Relaxed point defects in Al5AsO10 (P2/m)

Each is one defect in a periodic cell, named by the atoms that it adds and removes. Nearby atoms may have rearranged, and its site needn't be the most stable one. Unless it was free, the lattice is the bulk crystal's, which may come from another functional.

One O vacancy (Al40As8O79), relaxed in r2SCAN:
127
Lattice="0 -11.316 0 -7.945 5.658 7.7859 -0.183 -11.316 -15.7573" pbc="T T T"
Al -2.206 -19.824 -13.771
Al -2.206 -14.124 -13.771
O -0.888 -19.94 -12.665
O -0.888 -14.008 -12.665
O -3.025 -14.146 -11.317
O -3.011 -11.316 -11.326
O -3.025 -8.486 -11.317
O -3.088 -16.974 -11.211
Al -1.232 -14.159 -10.927
Al -1.232 -8.473 -10.927
O -5.114 -18.408 -10.226
O -5.114 -15.541 -10.226
O -5.068 -12.702 -10.163
O -5.068 -9.93 -10.163
As -2.154 -11.316 -9.863
O -1.17 -12.686 -9.769
O -1.17 -9.946 -9.769
As -2.29 -16.974 -9.712
O -1.311 -15.599 -9.675
O -1.311 -7.033 -9.675
Al -5.337 -16.974 -9.291
Al -5.281 -11.316 -9.078
O -3.319 -11.316 -8.657
O -7.038 -11.316 -8.553
O -3.55 -16.974 -8.479
O -6.978 -14.135 -8.458
O -6.978 -8.497 -8.458
O -6.884 -16.974 -8.45
Al -8.115 -12.74 -7.981
Al -8.115 -9.892 -7.981
Al -0.097 -15.538 -7.902
Al -0.115 -12.737 -7.867
Al -0.115 -9.896 -7.867
Al -0.097 -7.095 -7.902
Al -7.965 -15.542 -7.749
Al -7.965 -7.09 -7.749
O -1.209 -14.147 -7.371
O -1.209 -8.486 -7.371
O -1.197 -5.658 -7.369
O -1.203 -11.316 -7.313
O -4.927 -11.316 -7.194
Al -2.96 -11.316 -6.774
Al -2.826 -5.658 -6.701
As -5.764 -5.658 -6.185
O -6.945 -15.624 -6.104
O -7.069 -12.689 -6.071
O -7.069 -9.943 -6.071
O -6.945 -7.008 -6.104
As -6.09 -11.316 -5.979
Al -2.161 -14.136 -5.883
Al -2.161 -8.496 -5.883
O -3.159 -12.714 -5.709
O -3.159 -9.918 -5.709
O -3.18 -7.059 -5.745
O -3.18 -4.257 -5.745
Al -7.003 -14.194 -4.918
Al -7.003 -8.438 -4.918
O -0.814 -14.17 -4.805
O -0.814 -8.462 -4.805
O -5.22 -14.147 -4.514
O -5.217 -11.316 -4.529
O -5.22 -8.485 -4.514
O -5.19 -5.658 -4.504
Al -4.068 -12.816 -3.964
Al -4.068 -9.816 -3.964
Al -4.114 -7.13 -3.944
Al -4.114 -4.186 -3.944
O -2.954 -11.316 -3.424
O -2.931 -8.459 -3.421
O -2.91 -5.658 -3.407
O -2.931 -2.858 -3.421
O -7.358 -8.644 -3.162
O -7.358 -2.672 -3.162
Al -1.127 -8.478 -3.053
Al -1.127 -2.838 -3.053
O -4.968 -12.718 -2.23
O -4.968 -9.914 -2.23
O -5.029 -7.061 -2.229
O -5.029 -4.255 -2.229
Al -6.009 -8.511 -2.084
Al -6.009 -2.805 -2.084
O -1.041 -12.675 -1.973
As -2.014 -11.316 -2.004
O -1.041 -9.957 -1.973
O -1.08 -7.034 -1.854
As -2.05 -5.658 -1.949
O -1.08 -4.282 -1.854
Al -5.19 -11.316 -1.193
Al -5.223 -5.658 -1.177
O -3.142 -11.316 -0.761
O -3.225 -5.658 -0.759
O -6.973 -11.316 -0.683
O -6.958 -8.477 -0.596
O -6.971 -5.658 -0.623
O -6.958 -2.839 -0.596
O -1.042 -8.499 0.524
O -1.075 -5.658 0.549
O -1.042 -2.817 0.524
O -4.813 0 0.639
O -0.976 0 0.599
O -4.823 -5.658 0.681
Al -2.819 -5.658 1.094
Al -2.758 0 1.074
O -6.978 -9.959 1.753
O -6.988 -7.027 1.794
O -6.988 -4.289 1.794
O -6.978 -1.357 1.753
As -5.975 0 1.835
As -6.007 -5.658 1.86
O -3.042 -1.39 2.131
O -3.042 1.39 2.131
O -3 -7.051 2.173
O -3 -4.265 2.173
Al -6.927 -8.512 2.937
Al -6.927 -2.804 2.937
O -5.116 -8.501 3.254
O -5.107 -5.658 3.299
O -5.116 -2.815 3.254
O -5.119 0 3.297
Al -3.977 -7.171 3.838
Al -3.977 -4.145 3.838
Al -3.973 -1.489 3.856
Al -3.973 1.489 3.856
O -7.233 -2.751 4.683
O -7.233 2.751 4.683
Al -5.914 -2.786 5.785
Al -5.914 2.786 5.785
